Relaxed structures from a DFT study of these cases:
- trimethylindium adsorbed on a full inhibitor layer of (dimethylamino)trimethylsilane (bound by SiMe3(NMe2) + H* → SiC3H9* + C2H7N; 2.8 per nm²) on amorphous SiO2 with 4.1 OH per nm²
- the reaction O-H* + InMe3 → O-InMe2* + CH4 (InMe3 = trimethylindium) at a full inhibitor layer of (dimethylamino)trimethylsilane (bound by SiMe3(NMe2) + H* → SiC3H9* + C2H7N; 2.8 per nm²) on amorphous SiO2 with 4.1 OH per nm²
- the reaction O-[C3H9Si]* + InMe3 → O-InMe2* + [C3H9Si]Me (InMe3 = trimethylindium) at a full inhibitor layer of (dimethylamino)trimethylsilane (bound by SiMe3(NMe2) + H* → SiC3H9* + C2H7N; 2.8 per nm²) on amorphous SiO2 with 4.1 OH per nm²
- trimethylindium adsorbed on a full inhibitor layer of (dimethylamino)trimethylsilane (bound by SiMe3(NMe2) + H* → SiC3H9* + C2H7N; 2.8 per nm²), less one molecule per cell, on amorphous SiO2 with 4.1 OH per nm²
- the reaction O-H* + InMe3 → O-InMe2* + CH4 (InMe3 = trimethylindium) at a full inhibitor layer of (dimethylamino)trimethylsilane (bound by SiMe3(NMe2) + H* → SiC3H9* + C2H7N; 2.8 per nm²), less one molecule per cell, on amorphous SiO2 with 4.1 OH per nm²
- the reaction O-[C3H9Si]* + InMe3 → O-InMe2* + [C3H9Si]Me (InMe3 = trimethylindium) at a full inhibitor layer of (dimethylamino)trimethylsilane (bound by SiMe3(NMe2) + H* → SiC3H9* + C2H7N; 2.8 per nm²), less one molecule per cell, on amorphous SiO2 with 4.1 OH per nm²

They can include metastable forms and reference structures, such as a clean host or a free molecule. Learned potentials proposed many of the starting structures, and made any amorphous part.

A slab (C14H49InO60Si33), relaxed in r2SCAN+rVV10 with the first 34 atoms held:
157
Lattice="12.0481 0 0 -0.1842 12.0409 0 0 0 30" pbc="T T F"
H 6.495 8.504 6
H 1.397 2.37 6.221
H 5.891 4.253 6.189
H 11.44 11.547 6.235
O 0.269 11.591 6.618
O 0.771 2.226 6.933
O 8.161 3.645 7.092
H 10.633 4.226 7.212
Si 6.606 3.958 7.436
Si 6.571 8.685 7.449
Si 0.771 0.764 7.654
O 7.192 10.182 7.744
H 2.94 4.14 7.884
Si 9.444 3.98 8.027
O 5.941 2.668 8.148
O 7.549 7.546 8.092
O 5.076 8.57 8.086
O 2.237 0.405 8.21
O 6.488 5.182 8.481
O 9.145 0.083 8.704
O 11.695 0.874 8.784
O 9.067 5.368 8.81
O 3.884 10.753 8.875
O 9.703 2.679 8.951
Si 7.654 6.183 8.968
Si 7.948 10.878 9.001
Si 3.326 0.06 9.346
Si 10.2 1.178 9.301
Si 4.285 9.267 9.312
O 8.806 9.659 9.647
O 2.968 8.441 9.835
O 6.863 11.426 10.101
O 5.329 9.28 10.562
O 2.308 11.819 10.685
Si 3.011 4.305 9.326
O 3.029 5.9 9.454
O 4.469 1.163 9.663
Si 5.354 2.519 9.653
O 4.369 3.742 9.99
O 1.792 3.615 10.144
O 7.331 6.461 10.524
Si 2.858 7.021 10.573
O 6.551 2.652 10.738
O 10.333 1.095 10.91
Si 9.2 9.487 11.219
O 1.408 6.774 11.265
O 10.673 10.057 11.496
O 11.744 3.265 11.556
O 4.136 7.034 11.584
Si 1.314 3.324 11.665
O 9.022 7.977 11.741
Si 7.11 11.493 11.713
O 9.044 3.189 11.757
Si 10.45 2.37 11.91
Si 4.993 8.391 11.919
Si 7.585 2.485 11.966
Si 7.695 7.064 11.978
Si 1.995 0.306 12.12
O 7.887 0.9 12.068
O 8.196 10.387 12.097
O 1.995 1.939 12.206
O 0.293 11.892 12.355
O 6.425 7.95 12.521
O 1.719 4.578 12.643
Si 1.17 6.118 12.735
O 5.89 11.232 12.748
Si 11.376 10.687 12.806
O 4.009 9.241 12.883
O 8.02 5.921 13.046
O 2.729 11.602 13.232
O 11.71 6.082 13.339
O 10.687 1.914 13.44
O 7.013 2.924 13.411
O 0.217 9.454 13.363
O 1.905 7.22 13.694
Si 3.359 10.279 13.937
O 10.321 11.353 13.869
H 9.781 3.919 14.275
Si 1.112 8.51 14.33
Si 5.898 11.408 14.382
Si 10.171 0.798 14.502
Si 8.444 5.708 14.615
O 6.053 0.933 14.711
O 8.627 1.184 14.786
Si 7.247 2.043 14.773
H 4.112 2.908 14.792
O 9.026 4.187 14.807
Si 11.287 6.481 14.883
O 9.704 6.736 14.895
O 2.276 9.496 14.866
O 4.512 10.782 14.935
H 1.905 0.835 15.011
H 4.761 4.532 15.02
O 7.116 10.681 15.136
O 0.039 7.842 15.345
H 4.332 7.525 15.38
C 4.3 3.686 15.537
H 1.315 2.402 15.553
O 7.258 5.979 15.612
O 10.926 0.934 15.906
C 1.622 1.41 15.895
H 3.331 3.999 15.929
O 11.743 5.299 15.877
H 9.65 9.617 16.028
H -0.084 10.288 16.007
O 6.936 2.827 16.144
H 3.734 6.166 16.328
C 4.248 7.123 16.39
H 8.625 8.258 16.402
H 2.519 1.521 16.5
C 8.893 9.262 16.734
Si 7.509 10.49 16.74
Si 0.228 0.586 16.799
Si 5.442 3.021 16.845
H 4.554 0.67 16.887
C 0.214 10.781 16.931
H 3.666 7.811 17.002
H 5.313 9.302 17.082
In 6.229 6.846 17.153
H 1.24 10.479 17.156
H 9.283 0.287 17.336
H 10.213 3.09 17.323
H 7.625 0.838 17.49
H 9.257 4.535 17.536
Si 11.624 5.135 17.528
C 4.803 1.444 17.613
H 1.545 3.59 17.612
C 5.945 9.992 17.64
C 8.096 12.019 17.624
H 9.366 9.188 17.715
H 11.613 10.392 17.719
H 5.334 10.888 17.774
C 10.167 4.031 17.873
H 1.983 5.275 17.91
H 10.44 7.278 17.897
C 1.232 4.505 18.115
H 0.124 7.482 18.136
H 3.907 1.674 18.198
H 5.541 1.048 18.314
C 5.721 4.149 18.316
H 6.703 4.622 18.262
C 11.334 6.804 18.307
H 4.935 4.899 18.449
C 0.005 1.203 18.541
H 11.987 2.282 18.64
H 6.145 9.586 18.634
H 8.108 11.776 18.693
H 8.303 6.336 18.816
H 10.062 3.807 18.938
C 7.466 7.029 18.9
H 11.151 0.768 18.98
H 7.855 8.037 19.019
H 0.856 0.861 19.139
H 5.734 3.561 19.238
H 1.234 4.319 19.191
H 11.188 6.701 19.386
H 6.875 6.767 19.778

A slab (C12H44O60Si33), relaxed in r2SCAN+rVV10 with the first 34 atoms held:
149
Lattice="12.0481 0 0 -0.1842 12.0409 0 0 0 27.5" pbc="T T F"
H 6.495 8.504 6
H 1.397 2.37 6.221
H 5.891 4.253 6.189
H 11.44 11.547 6.235
O 0.269 11.591 6.618
O 0.771 2.226 6.933
O 8.161 3.645 7.092
H 10.633 4.226 7.212
Si 6.606 3.958 7.436
Si 6.571 8.685 7.449
Si 0.771 0.764 7.654
O 7.192 10.182 7.743
H 2.94 4.14 7.884
Si 9.444 3.98 8.027
O 5.941 2.668 8.148
O 7.549 7.546 8.092
O 5.076 8.57 8.086
O 2.237 0.405 8.21
O 6.488 5.182 8.481
O 9.145 0.083 8.704
O 11.695 0.874 8.784
O 9.067 5.368 8.81
O 3.884 10.753 8.875
O 9.703 2.679 8.951
Si 7.654 6.183 8.968
Si 7.948 10.878 9
Si 3.326 0.06 9.347
Si 10.2 1.178 9.301
Si 4.285 9.267 9.312
O 8.806 9.659 9.647
O 2.968 8.441 9.835
O 6.863 11.426 10.101
O 5.329 9.28 10.562
O 2.308 11.819 10.685
Si 3.006 4.3 9.327
O 3.011 5.895 9.46
O 4.468 1.164 9.662
Si 5.352 2.52 9.654
O 4.371 3.747 9.988
O 1.795 3.593 10.142
O 7.298 6.455 10.515
Si 2.844 7.02 10.576
O 6.542 2.647 10.75
O 10.331 1.102 10.909
Si 9.209 9.496 11.218
O 1.398 6.767 11.277
O 10.679 10.043 11.538
O 11.746 3.259 11.562
O 4.134 7.031 11.579
O 9.041 3.194 11.746
Si 1.314 3.308 11.665
O 9.018 7.975 11.701
Si 7.108 11.489 11.718
Si 10.447 2.374 11.922
Si 7.687 7.083 11.939
Si 4.98 8.392 11.909
Si 7.596 2.477 11.961
Si 1.998 0.287 12.132
O 7.893 0.894 12.069
O 8.193 10.379 12.098
O 1.994 1.923 12.208
O 0.3 11.866 12.376
O 6.419 7.96 12.521
O 1.731 4.564 12.635
Si 1.176 6.098 12.751
O 5.903 11.239 12.773
O 4.015 9.254 12.865
Si 11.381 10.673 12.855
O 8.015 5.968 13.043
O 2.723 11.591 13.258
O 10.673 1.89 13.436
O 7.043 2.9 13.425
O 11.736 6.055 13.4
O 0.225 9.439 13.416
O 1.931 7.196 13.69
Si 3.369 10.264 13.947
O 10.331 11.355 13.911
Si 1.145 8.479 14.351
Si 5.913 11.356 14.416
Si 10.171 0.808 14.526
H 4.21 3.496 14.627
Si 8.348 6.184 14.626
H 1.546 1.968 14.743
O 6.039 0.882 14.789
O 8.613 1.175 14.815
Si 7.212 1.985 14.769
H 5.09 5.023 14.772
O 9.731 7.03 14.757
H 6.686 7.66 14.769
Si 11.257 6.53 14.904
O 2.337 9.425 14.87
O 4.52 10.745 14.953
O 7.117 10.583 15.136
C 4.523 4.273 15.33
O 7.123 6.998 15.316
O 8.65 4.819 15.395
O 0.119 7.807 15.402
H 0.858 11.13 15.443
H 0.787 3.273 15.649
H 7.963 4.201 15.706
H 3.618 4.756 15.708
C 1.331 2.331 15.752
O 10.901 0.99 15.939
O 11.453 5.356 15.975
O 6.955 2.938 16.053
H 2.291 2.536 16.228
H 9.419 8.865 16.213
H 9.969 10.529 16.4
C 0.907 11.419 16.491
Si 0.341 1.055 16.673
Si 5.54 3.581 16.724
C 9.285 9.777 16.794
Si 7.541 10.39 16.753
H 1.959 11.387 16.785
H 4.366 1.406 17.012
H 0.37 10.661 17.066
H 6.405 8.213 17.175
H 8.379 0.693 17.348
H 10.106 3.042 17.398
H 6.681 5.675 17.403
H 5.302 9.578 17.394
H 6.643 0.434 17.572
Si 11.263 5.249 17.628
C 6.326 9.23 17.555
C 4.634 2.248 17.654
C 7.442 12.012 17.667
H 9.578 9.571 17.827
H 1.384 4.047 17.897
H 9.018 4.339 17.87
C 6.098 4.9 17.905
H 9.616 7.073 17.937
C 10.015 3.928 18.028
H 11.264 7.706 18.027
H 3.713 2.663 18.075
H 1.561 5.792 18.087
C 0.919 4.938 18.321
C 10.626 6.864 18.3
H 5.23 5.387 18.357
C 0.142 1.377 18.494
H 5.23 1.873 18.488
H 6.5 9.204 18.635
H 6.7 4.476 18.712
H 7.603 11.812 18.731
H 11.951 2.401 18.763
H 11.408 0.728 18.898
H 1.078 1.108 18.992
H 10.087 3.617 19.073
H 0.897 4.825 19.407
H 10.577 6.815 19.392

A slab (C11H41InO60Si32), relaxed in r2SCAN+rVV10 with the first 34 atoms held:
145
Lattice="12.0481 0 0 -0.1842 12.0409 0 0 0 30" pbc="T T F"
H 6.495 8.504 6
H 1.397 2.37 6.221
H 5.891 4.253 6.189
H 11.44 11.547 6.235
O 0.269 11.591 6.618
O 0.771 2.226 6.933
O 8.161 3.645 7.092
H 10.633 4.226 7.212
Si 6.606 3.958 7.436
Si 6.571 8.685 7.449
Si 0.771 0.764 7.654
O 7.192 10.182 7.744
H 2.94 4.14 7.884
Si 9.444 3.98 8.027
O 5.941 2.668 8.148
O 7.549 7.546 8.092
O 5.076 8.57 8.086
O 2.237 0.405 8.21
O 6.488 5.182 8.481
O 9.145 0.083 8.704
O 11.695 0.874 8.784
O 9.067 5.368 8.81
O 3.884 10.753 8.875
O 9.703 2.679 8.951
Si 7.654 6.183 8.968
Si 7.948 10.878 9.001
Si 3.326 0.06 9.346
Si 10.2 1.178 9.301
Si 4.285 9.267 9.312
O 8.806 9.659 9.647
O 2.968 8.441 9.835
O 6.863 11.426 10.101
O 5.329 9.28 10.562
O 2.308 11.819 10.685
Si 3.013 4.303 9.327
O 3.047 5.899 9.449
O 4.472 1.16 9.661
Si 5.356 2.515 9.657
O 4.372 3.738 9.991
O 1.793 3.622 10.149
O 7.296 6.453 10.518
Si 2.868 7.019 10.567
O 6.538 2.635 10.766
O 10.332 1.098 10.907
Si 9.214 9.477 11.209
O 1.424 6.78 11.259
O 10.694 10.023 11.481
O 11.739 3.268 11.56
O 4.146 7.035 11.581
O 9.038 3.182 11.743
Si 1.307 3.329 11.67
O 9.013 7.962 11.707
Si 7.114 11.469 11.718
Si 10.448 2.372 11.917
Si 4.975 8.405 11.919
Si 7.599 2.459 11.971
Si 7.678 7.074 11.95
Si 1.994 0.3 12.127
O 7.89 0.874 12.082
O 8.207 10.367 12.091
O 1.98 1.934 12.199
O 0.303 11.853 12.365
O 6.415 7.966 12.53
O 1.714 4.586 12.643
Si 1.176 6.133 12.731
Si 11.381 10.648 12.806
O 5.912 11.192 12.774
O 3.982 9.249 12.876
O 7.99 5.952 13.056
O 11.706 6.154 13.285
O 2.735 11.622 13.255
O 10.678 1.87 13.424
O 0.203 9.41 13.376
O 7.078 2.87 13.451
O 1.926 7.219 13.7
O 10.292 11.306 13.831
Si 3.343 10.281 13.952
Si 1.115 8.494 14.353
Si 5.923 11.305 14.417
Si 10.203 0.747 14.483
H 4.289 3.431 14.524
Si 8.35 6.147 14.641
H 5.208 4.934 14.672
O 6.086 0.832 14.786
O 8.665 1.137 14.849
Si 7.257 1.937 14.782
Si 11.27 6.488 14.844
O 9.733 6.985 14.751
H 6.69 7.621 14.775
O 2.257 9.509 14.885
H 1.9 1.774 14.961
H 0.794 3.167 15.017
O 4.514 10.728 14.953
O 7.115 10.514 15.143
C 4.596 4.214 15.222
O 7.129 6.972 15.336
O 8.649 4.79 15.43
O 0.087 7.812 15.4
H 3.69 4.733 15.547
C 1.344 2.444 15.622
H 7.963 4.171 15.737
O 11.047 0.814 15.838
O 11.596 5.297 15.83
O 6.98 2.875 16.075
H 2.08 3.006 16.202
H 9.329 8.664 16.244
H 9.976 10.295 16.417
Si 0.191 1.512 16.735
Si 5.534 3.521 16.67
C 9.243 9.588 16.814
Si 7.533 10.296 16.756
H 4.331 1.353 16.864
H 1.34 11.489 16.936
H 6.197 8.222 17.104
H 2.509 6.171 17.199
H 10.815 3.41 17.342
H 8.519 0.548 17.353
H 6.58 5.647 17.384
C 4.586 2.174 17.538
H 5.265 9.674 17.505
C 1.058 0.141 17.642
H 6.769 0.421 17.558
C 6.253 9.209 17.561
C 7.528 11.926 17.668
In -0.075 5.805 17.798
H 3.654 2.578 17.942
C 11.4 2.69 17.925
C 6.04 4.837 17.877
H 9.357 6.381 17.925
H 9.514 9.378 17.853
H 2.355 4.65 18.094
C 2.045 5.695 18.063
H 1.847 0.525 18.294
H 5.155 5.271 18.349
H 0.173 11.611 18.257
H 5.154 1.768 18.379
H 0.104 3.206 18.536
H 10.721 2.183 18.612
H 6.498 9.075 18.619
H 6.675 4.425 18.665
C 10.103 6.291 18.714
H 7.661 11.718 18.735
H 2.376 6.191 18.973
H 10.161 7.219 19.279
H 9.814 5.484 19.388

A slab (C12H45InO60Si32), relaxed in r2SCAN+rVV10 with the first 34 atoms held:
150
Lattice="12.0481 0 0 -0.1842 12.0409 0 0 0 27.5" pbc="T T F"
H 6.495 8.504 6
H 1.397 2.37 6.221
H 5.891 4.253 6.189
H 11.44 11.547 6.235
O 0.269 11.591 6.618
O 0.771 2.226 6.933
O 8.161 3.645 7.092
H 10.633 4.226 7.212
Si 6.606 3.958 7.436
Si 6.571 8.685 7.449
Si 0.771 0.764 7.654
O 7.192 10.182 7.743
H 2.94 4.14 7.884
Si 9.444 3.98 8.027
O 5.941 2.668 8.148
O 7.549 7.546 8.092
O 5.076 8.57 8.086
O 2.237 0.405 8.21
O 6.488 5.182 8.481
O 9.145 0.083 8.704
O 11.695 0.874 8.784
O 9.067 5.368 8.81
O 3.884 10.753 8.875
O 9.703 2.679 8.951
Si 7.654 6.183 8.968
Si 7.948 10.878 9
Si 3.326 0.06 9.347
Si 10.2 1.178 9.301
Si 4.285 9.267 9.312
O 8.806 9.659 9.647
O 2.968 8.441 9.835
O 6.863 11.426 10.101
O 5.329 9.28 10.562
O 2.308 11.819 10.685
Si 3.01 4.304 9.328
O 3.026 5.899 9.464
O 4.471 1.162 9.662
Si 5.357 2.517 9.657
O 4.372 3.742 9.989
O 1.792 3.617 10.149
O 7.291 6.452 10.516
Si 2.852 7.023 10.579
O 6.545 2.646 10.758
O 10.341 1.099 10.907
Si 9.211 9.482 11.212
O 1.408 6.778 11.285
O 10.693 10.015 11.494
O 11.743 3.273 11.569
O 4.132 7.043 11.591
Si 1.31 3.325 11.671
O 9.009 7.963 11.705
Si 7.117 11.483 11.719
O 9.052 3.187 11.752
Si 10.457 2.366 11.925
Si 7.672 7.079 11.943
Si 4.974 8.408 11.92
Si 7.607 2.469 11.964
Si 1.998 0.3 12.127
O 7.907 0.887 12.06
O 8.202 10.371 12.092
O 1.984 1.933 12.198
O 0.308 11.85 12.362
O 6.412 7.963 12.529
O 1.727 4.578 12.648
Si 1.194 6.119 12.761
Si 11.39 10.646 12.811
O 5.92 11.237 12.785
O 4.004 9.269 12.878
O 7.984 5.953 13.049
O 2.741 11.63 13.253
O 10.699 1.861 13.43
O 7.077 2.885 13.438
O 11.744 6.094 13.395
O 0.228 9.407 13.37
O 1.952 7.217 13.704
O 10.313 11.3 13.847
Si 3.369 10.304 13.951
Si 1.158 8.506 14.344
Si 5.934 11.349 14.431
Si 10.207 0.745 14.498
Si 8.351 6.172 14.62
H 4.269 3.46 14.725
O 9.703 7.074 14.693
O 6.087 0.874 14.814
O 8.66 1.14 14.806
H 1.658 1.709 14.802
Si 7.269 1.966 14.779
H 5.15 4.99 14.841
H 6.629 7.555 14.844
Si 11.232 6.612 14.869
O 2.296 9.509 14.877
O 4.524 10.766 14.957
O 7.121 10.545 15.148
H 0.898 3.178 15.43
C 4.602 4.239 15.416
O 8.767 4.817 15.394
O 7.114 6.907 15.366
O 0.125 7.83 15.393
C 1.387 2.243 15.718
H 8.101 4.174 15.726
H 3.708 4.717 15.827
O 10.987 0.836 15.88
O 11.362 5.46 16.024
O 7.069 2.938 16.06
H 10.554 4.916 16.068
H 2.319 2.494 16.226
H 9.895 9.998 16.333
H 1.28 11.085 16.324
H 9.094 8.442 16.571
Si 0.29 1.178 16.779
Si 5.65 3.543 16.786
Si 7.483 10.316 16.779
C 9.125 9.476 16.908
H 4.513 1.34 17.017
H 5.965 8.361 17.046
C 0.952 11.628 17.211
H 8.648 0.494 17.355
H 6.887 0.529 17.507
H 6.731 5.66 17.491
C 6.114 9.317 17.549
H 5.167 9.862 17.536
C 4.764 2.173 17.677
H 1.735 4.079 17.666
C 7.59 11.956 17.658
H 11.576 8.66 17.846
H 0.301 10.964 17.784
H 1.842 11.82 17.819
C 6.224 4.83 17.986
H 9.436 9.479 17.956
H 3.833 2.579 18.084
H 11.249 2.969 18.112
H 9.583 4.566 18.222
H 2.604 5.535 18.193
C 11.736 2.016 18.321
H 1.217 8.427 18.316
C 1.775 4.862 18.421
H 5.346 1.79 18.517
H 5.363 5.239 18.521
In -0.084 5.999 18.451
C 0.186 8.155 18.549
H 6.361 9.1 18.593
H 6.906 4.403 18.725
H 7.673 11.764 18.732
H 11.011 1.375 18.83
H 0.508 2.212 19.015
C 10.005 5.207 18.999
H 9.309 6.032 19.165
H 1.965 4.396 19.39
H -0.048 8.51 19.556
H 10.063 4.615 19.914

A slab (C12H45InO60Si32), relaxed in r2SCAN+rVV10 with the first 34 atoms held:
150
Lattice="12.0481 0 0 -0.1842 12.0409 0 0 0 27.5" pbc="T T F"
H 6.495 8.504 6
H 1.397 2.37 6.221
H 5.891 4.253 6.189
H 11.44 11.547 6.235
O 0.269 11.591 6.618
O 0.771 2.226 6.933
O 8.161 3.645 7.092
H 10.633 4.226 7.212
Si 6.606 3.958 7.436
Si 6.571 8.685 7.449
Si 0.771 0.764 7.654
O 7.192 10.182 7.743
H 2.94 4.14 7.884
Si 9.444 3.98 8.027
O 5.941 2.668 8.148
O 7.549 7.546 8.092
O 5.076 8.57 8.086
O 2.237 0.405 8.21
O 6.488 5.182 8.481
O 9.145 0.083 8.704
O 11.695 0.874 8.784
O 9.067 5.368 8.81
O 3.884 10.753 8.875
O 9.703 2.679 8.951
Si 7.654 6.183 8.968
Si 7.948 10.878 9
Si 3.326 0.06 9.347
Si 10.2 1.178 9.301
Si 4.285 9.267 9.312
O 8.806 9.659 9.647
O 2.968 8.441 9.835
O 6.863 11.426 10.101
O 5.329 9.28 10.562
O 2.308 11.819 10.685
Si 3.01 4.301 9.328
O 3.026 5.897 9.457
O 4.471 1.162 9.662
Si 5.357 2.517 9.657
O 4.373 3.742 9.989
O 1.795 3.61 10.151
O 7.289 6.455 10.513
Si 2.855 7.02 10.573
O 6.546 2.646 10.755
O 10.338 1.098 10.908
Si 9.207 9.486 11.216
O 1.411 6.774 11.274
O 10.683 10.027 11.52
O 11.741 3.266 11.564
O 4.138 7.036 11.582
Si 1.308 3.317 11.671
O 9.009 7.965 11.702
Si 7.11 11.483 11.72
O 9.047 3.184 11.76
Si 10.454 2.364 11.928
Si 7.673 7.079 11.938
Si 4.976 8.401 11.916
Si 7.6 2.468 11.967
Si 1.999 0.293 12.129
O 7.902 0.886 12.061
O 8.195 10.371 12.095
O 1.98 1.926 12.204
O 0.312 11.838 12.376
O 6.415 7.961 12.528
O 1.719 4.574 12.647
Si 1.188 6.116 12.748
Si 11.385 10.648 12.84
O 5.912 11.237 12.785
O 4.006 9.251 12.881
O 7.984 5.946 13.036
O 2.75 11.609 13.239
O 10.7 1.864 13.434
O 7.056 2.882 13.436
O 11.73 6.105 13.362
O 0.199 9.396 13.407
O 1.946 7.209 13.697
O 10.333 11.319 13.897
Si 3.367 10.286 13.952
Si 1.151 8.486 14.355
Si 5.927 11.343 14.432
Si 10.2 0.772 14.522
Si 8.338 6.164 14.61
O 9.694 7.059 14.688
O 6.077 0.867 14.821
O 8.645 1.152 14.8
Si 7.251 1.969 14.781
H 4.223 3.239 14.75
H 4.98 4.838 14.817
H 6.616 7.548 14.815
H 1.851 1.043 14.907
Si 11.222 6.585 14.85
O 2.292 9.494 14.875
O 4.52 10.753 14.958
O 7.117 10.538 15.141
O 7.096 6.901 15.344
C 4.497 4.061 15.417
O 8.74 4.803 15.377
O 0.129 7.783 15.404
H 1.321 2.606 15.529
H 8.074 4.176 15.738
C 1.628 1.598 15.82
H 3.572 4.478 15.825
O 10.94 0.933 15.924
H 10.516 4.842 15.96
O 11.333 5.381 15.951
O 7.046 2.939 16.063
H 9.785 9.676 16.08
H 0.138 10.422 16.149
H 2.56 1.679 16.381
Si 0.291 0.762 16.805
Si 5.611 3.495 16.795
H 8.952 8.282 16.767
Si 7.491 10.284 16.766
C 9.09 9.358 16.859
H 5.882 8.404 17.041
C 0.413 10.985 17.042
H 4.67 1.221 17.191
H 8.771 0.412 17.338
H 1.458 10.765 17.266
H 6.577 5.705 17.392
H 7.017 0.533 17.515
H 1.8 3.912 17.487
C 6.088 9.346 17.553
H 5.168 9.935 17.566
C 7.69 11.913 17.648
C 4.858 2.115 17.788
H 9.563 9.551 17.825
H 9.854 3.608 17.923
C 6.114 4.874 17.925
H 11.703 8.253 17.91
H 11.855 10.596 17.862
H 2.473 5.487 17.961
H 3.904 2.462 18.196
C 1.764 4.703 18.236
H 11.946 2.625 18.407
H 5.228 5.259 18.437
In 11.812 5.557 18.39
C 0.034 1.546 18.463
H 5.496 1.842 18.631
H 9.126 5.083 18.586
H 6.345 9.105 18.588
C 9.976 4.404 18.663
H 6.811 4.514 18.685
H 7.778 11.711 18.72
C 11.703 7.683 18.838
H 11.205 1.12 18.956
H 0.901 1.352 19.101
H 2.075 4.28 19.194
H 10.799 7.925 19.398
H 0.525 7.989 19.422
H 9.949 3.936 19.65

A slab (C12H45InO60Si32), relaxed in r2SCAN+rVV10 with the first 34 atoms held:
150
Lattice="12.0481 0 0 -0.1842 12.0409 0 0 0 27.5" pbc="T T F"
H 6.495 8.504 6
H 1.397 2.37 6.221
H 5.891 4.253 6.189
H 11.44 11.547 6.235
O 0.269 11.591 6.618
O 0.771 2.226 6.933
O 8.161 3.645 7.092
H 10.633 4.226 7.212
Si 6.606 3.958 7.436
Si 6.571 8.685 7.449
Si 0.771 0.764 7.654
O 7.192 10.182 7.743
H 2.94 4.14 7.884
Si 9.444 3.98 8.027
O 5.941 2.668 8.148
O 7.549 7.546 8.092
O 5.076 8.57 8.086
O 2.237 0.405 8.21
O 6.488 5.182 8.481
O 9.145 0.083 8.704
O 11.695 0.874 8.784
O 9.067 5.368 8.81
O 3.884 10.753 8.875
O 9.703 2.679 8.951
Si 7.654 6.183 8.968
Si 7.948 10.878 9
Si 3.326 0.06 9.347
Si 10.2 1.178 9.301
Si 4.285 9.267 9.312
O 8.806 9.659 9.647
O 2.968 8.441 9.835
O 6.863 11.426 10.101
O 5.329 9.28 10.562
O 2.308 11.819 10.685
Si 3.01 4.303 9.33
O 3.017 5.899 9.47
O 4.471 1.163 9.663
Si 5.358 2.518 9.659
O 4.374 3.744 9.99
O 1.795 3.61 10.152
O 7.289 6.453 10.516
Si 2.85 7.026 10.584
O 6.545 2.644 10.763
O 10.344 1.099 10.907
Si 9.216 9.478 11.209
O 1.41 6.783 11.298
O 10.702 10.008 11.48
O 11.745 3.276 11.571
O 4.135 7.043 11.591
O 9.054 3.185 11.75
Si 1.313 3.326 11.676
O 9.013 7.96 11.703
Si 7.121 11.479 11.719
Si 10.46 2.366 11.925
Si 7.674 7.079 11.942
Si 4.975 8.409 11.921
Si 7.61 2.466 11.965
Si 2.001 0.301 12.129
O 7.909 0.882 12.063
O 8.209 10.368 12.089
O 1.985 1.934 12.208
O 0.312 11.847 12.36
O 6.414 7.963 12.53
O 1.731 4.579 12.652
Si 1.199 6.121 12.774
Si 11.396 10.638 12.799
O 5.926 11.226 12.787
O 4.001 9.268 12.878
O 7.988 5.949 13.046
O 2.749 11.636 13.254
O 10.704 1.857 13.428
O 7.09 2.878 13.444
O 11.752 6.086 13.416
O 0.236 9.4 13.356
O 1.957 7.216 13.722
O 10.306 11.288 13.824
Si 3.371 10.307 13.953
Si 1.161 8.512 14.347
Si 5.944 11.337 14.434
Si 10.224 0.729 14.489
Si 8.354 6.172 14.617
H 4.302 3.458 14.673
O 9.702 7.079 14.688
O 6.105 0.863 14.815
O 8.682 1.134 14.822
Si 7.287 1.956 14.784
H 5.222 4.967 14.755
H 6.627 7.552 14.839
Si 11.232 6.623 14.881
O 2.293 9.521 14.88
H 1.683 1.989 14.959
O 4.53 10.761 14.957
O 7.126 10.528 15.151
C 4.648 4.249 15.345
O 8.773 4.818 15.392
O 7.116 6.905 15.359
O 0.121 7.847 15.396
H 0.688 3.335 15.538
H 8.109 4.172 15.722
H 3.763 4.765 15.726
O 11.042 0.785 15.848
C 1.273 2.467 15.853
O 7.083 2.931 16.062
H 10.548 4.938 16.092
O 11.352 5.489 16.055
H 2.115 2.836 16.442
H 9.918 10.113 16.408
H 1.508 11.326 16.377
H 9.175 8.513 16.5
Si 0.25 1.252 16.823
Si 5.656 3.562 16.751
Si 7.483 10.303 16.785
C 9.153 9.519 16.915
H 4.453 1.394 16.982
H 6.078 8.268 17.103
H 8.537 0.533 17.345
C 1.067 11.794 17.26
H 6.782 0.462 17.549
H 2.313 5.064 17.529
H 6.728 5.687 17.46
C 6.141 9.262 17.547
H 5.165 9.745 17.452
C 4.733 2.218 17.642
C 7.525 11.942 17.67
H 0.466 11.036 17.768
H 2.073 0.024 17.928
H 11.59 8.698 17.875
C 6.219 4.856 17.95
H 9.428 9.456 17.971
H 3.817 2.651 18.055
H 10.938 2.869 18.132
H 9.509 4.805 18.25
H 1.266 8.429 18.167
C 11.503 1.96 18.346
H 5.308 1.818 18.479
C 1.799 4.893 18.477
H 5.351 5.264 18.476
In -0.061 6.03 18.48
C 0.259 8.183 18.509
H 1.664 3.822 18.615
H 6.343 9.131 18.614
H 6.893 4.431 18.698
H 7.651 11.752 18.74
H 10.807 1.225 18.76
H 0.183 2.199 19.123
C 10.037 5.264 19.089
H 2.44 5.272 19.277
H 9.416 6.08 19.462
H 0.143 8.549 19.532
H 10.13 4.511 19.873
